Relaxed surfaces of LiCd2 (P6222)

Miller indices refer to the conventional cell with roughly a = 5.1 Å, c = 7.7 Å. A slab's termination, or an adsorbate's site, needn't be the most stable one. Unless it was free, the lattice is the bulk crystal's, which may come from another functional.

A (0001) slab (12 Cd and 6 Li atoms), relaxed in r2SCAN with the first 6 atoms held:
18
Lattice="5.1415 0 0 -2.5708 4.4527 0 0 0 27.2585" pbc="T T F"
Cd 1.302 0.752 12.341
Li -1.285 2.226 12.341
Cd 1.268 3.701 12.341
Li 2.571 0 14.917
Cd 0 1.504 14.917
Cd 2.571 2.949 14.917
Li 2.571 0 7.056
Cd 0.022 1.492 7.128
Cd 2.549 2.96 7.128
Cd 3.834 0.747 9.729
Cd -1.263 3.706 9.729
Li 1.285 2.226 9.805
Cd 3.841 0.759 17.529
Li 1.285 2.226 17.453
Cd -1.27 3.694 17.529
Cd 1.282 0.765 20.131
Cd 1.289 3.688 20.131
Li -1.285 2.226 20.203

A (11-21) slab (30 Cd and 15 Li atoms), relaxed in r2SCAN with the first 9 atoms held:
45
Lattice="8.9054 0 0 4.4527 8.1435 0 0 0 24.9824" pbc="T T F"
Cd 8.153 7.742 12.101
Li 11.132 7.747 12.085
Cd 5.205 7.753 12.069
Cd 2.949 4.897 12.491
Cd 5.956 4.897 12.491
Li 8.905 4.897 12.491
Li 2.226 2.048 12.898
Cd 5.205 2.042 12.914
Cd 8.153 2.053 12.882
Li 6.524 1.468 7.289
Cd 9.495 1.457 7.399
Cd 3.535 1.485 7.45
Li 10.994 4.054 7.513
Cd 6.384 6.8 7.531
Li 9.289 6.843 7.477
Cd 12.355 6.824 7.503
Cd 7.979 4.001 7.589
Cd 5.024 4.051 7.666
Cd 5.134 0.53 9.744
Li 2.146 0.511 9.792
Cd 8.049 0.555 9.832
Cd 10.719 5.834 9.875
Cd 7.707 5.734 10.005
Li 4.735 5.826 10.022
Cd 3.607 3.075 10.268
Li 6.585 3.055 10.319
Cd 9.545 3.083 10.317
Li 6.585 6.74 14.664
Cd 9.545 6.712 14.665
Cd 12.512 6.719 14.715
Li 4.735 3.968 14.96
Cd 7.707 4.061 14.977
Cd 10.719 3.961 15.108
Cd 0.681 1.121 15.238
Cd 3.596 1.096 15.15
Li 6.598 1.14 15.19
Cd 5.024 5.744 17.316
Cd 7.979 5.794 17.394
Cd 7.987 0.166 17.532
Cd 3.449 2.971 17.479
Cd 6.384 2.995 17.452
Li 9.289 2.952 17.506
Li 10.994 5.741 17.47
Cd 5.042 0.195 17.583
Li 2.072 0.183 17.693

A (10-13) slab (30 Cd and 15 Li atoms), relaxed in r2SCAN with the first 18 atoms held:
45
Lattice="5.1415 0 0 2.5708 15.432 0 0 0 26.6426" pbc="T T F"
Cd 5.142 1.278 11.287
Li 1.285 5.796 11.649
Li 6.427 10.94 11.649
Cd 2.571 0.027 12.011
Cd 3.839 4.52 12.387
Cd 3.873 9.664 12.387
Li 2.571 14.157 12.764
Cd 1.302 3.218 13.14
Cd 6.41 8.362 13.14
Cd 5.142 12.855 13.517
Li 3.856 1.942 13.879
Li 3.856 7.086 13.879
Cd 2.571 11.605 14.24
Cd 1.268 0.666 14.617
Cd 1.302 5.81 14.617
Li 5.142 10.303 14.993
Cd 3.839 4.508 15.37
Cd 6.444 14.796 15.37
Li 6.866 13.519 7.298
Cd 4.329 12.152 8.079
Cd 1.393 2.04 8.164
Cd 3.904 0.779 8.635
Cd 6.881 10.848 8.648
Cd 2.306 5.173 9.095
Li 3.89 14.842 9.31
Li 4.246 9.534 9.377
Cd 4.901 3.952 9.643
Cd 1.596 8.217 9.963
Cd 6.425 13.558 10.137
Li 2.541 2.609 10.659
Cd 4.114 6.952 10.657
Cd 3.804 12.259 10.978
Cd 2.539 9.084 15.821
Li 1.342 3.231 16.001
Li 3.953 13.51 16.285
Cd 5.159 7.943 16.626
Cd 4.115 1.883 16.857
Cd 6.578 12.124 16.934
Li 2.688 6.687 17.326
Cd 4.057 10.933 17.513
Cd 1.594 0.71 17.653
Cd 5.355 5.327 17.871
Cd 2.794 4.026 18.338
Li 6.756 14.725 18.278
Li 5.441 2.788 19.193

A (22-43) slab (54 Cd and 27 Li atoms), relaxed in r2SCAN with the first 36 atoms held:
81
Lattice="8.9054 0 0 4.4527 17.2717 0 0 0 24.7614" pbc="T T F"
Cd 3.701 1.747 10.64
Cd 9.657 7.504 10.64
Cd 0.752 1.732 10.671
Li 6.679 1.74 10.656
Cd 1.504 4.618 10.656
Li 4.453 4.618 10.656
Cd 7.402 4.618 10.656
Cd 3.701 7.489 10.671
Li 6.679 7.497 10.656
Cd 5.205 9.794 11.821
Cd 8.153 9.809 11.79
Li 11.132 9.801 11.806
Cd 5.956 12.68 11.806
Li 8.905 12.68 11.806
Cd 11.854 12.68 11.806
Cd 5.205 15.566 11.79
Cd 8.153 15.551 11.821
Li 11.132 15.559 11.806
Cd 8.153 0.599 12.941
Cd 5.205 6.356 12.941
Li 2.226 0.592 12.956
Cd 5.205 0.584 12.971
Cd 2.949 3.47 12.956
Cd 5.956 3.47 12.956
Li 8.905 3.47 12.956
Li 2.226 6.349 12.956
Cd 8.153 6.341 12.971
Cd 9.657 8.646 14.121
Cd 3.701 8.661 14.091
Li 6.679 8.654 14.106
Li 4.453 11.532 14.106
Cd 7.402 11.532 14.106
Cd 10.409 11.532 14.106
Li 6.679 14.411 14.106
Cd 9.657 14.418 14.091
Cd 12.606 14.403 14.121
Li 8.791 15.144 7.167
Li 6.597 0.822 7.323
Cd 11.823 15.153 7.359
Cd 5.834 15.347 7.514
Cd 3.642 0.803 7.569
Cd 0.744 0.946 7.552
Cd 5.137 3.239 8.2
Cd 8.093 3.242 8.157
Li 2.25 3.286 8.177
Cd 3.495 5.9 8.211
Cd 6.458 5.927 8.164
Li 9.386 5.902 8.166
Li 11.028 8.611 8.187
Cd 8.032 8.542 8.33
Cd 5.103 8.625 8.337
Cd 9.471 10.843 9.327
Cd 10.471 13.565 9.336
Cd 3.541 10.858 9.384
Li 6.551 10.981 9.362
Cd 7.511 13.764 9.398
Li 4.531 13.733 9.492
Cd 9.683 16.557 9.493
Li 6.719 16.728 9.715
Cd 12.593 16.737 9.656
Cd 8.592 2.106 15.435
Cd 4.151 4.699 15.368
Li 7.131 4.699 15.371
Cd 10.044 4.684 15.398
Li 11.491 16.759 15.379
Li 5.591 2.074 15.542
Cd 5.553 16.826 15.515
Cd 8.507 16.781 15.467
Cd 2.683 2.091 15.582
Cd 5.607 7.035 16.189
Cd 8.552 7.015 16.197
Li 2.653 6.994 16.3
Cd 4.573 9.764 16.585
Li 10.467 9.753 16.57
Cd 7.531 9.693 16.662
Cd 5.917 12.324 16.688
Cd 8.865 12.305 16.654
Li 11.87 12.299 16.796
Cd 4.326 14.72 16.945
Cd 10.318 14.751 16.975
Li 7.288 14.835 17.248
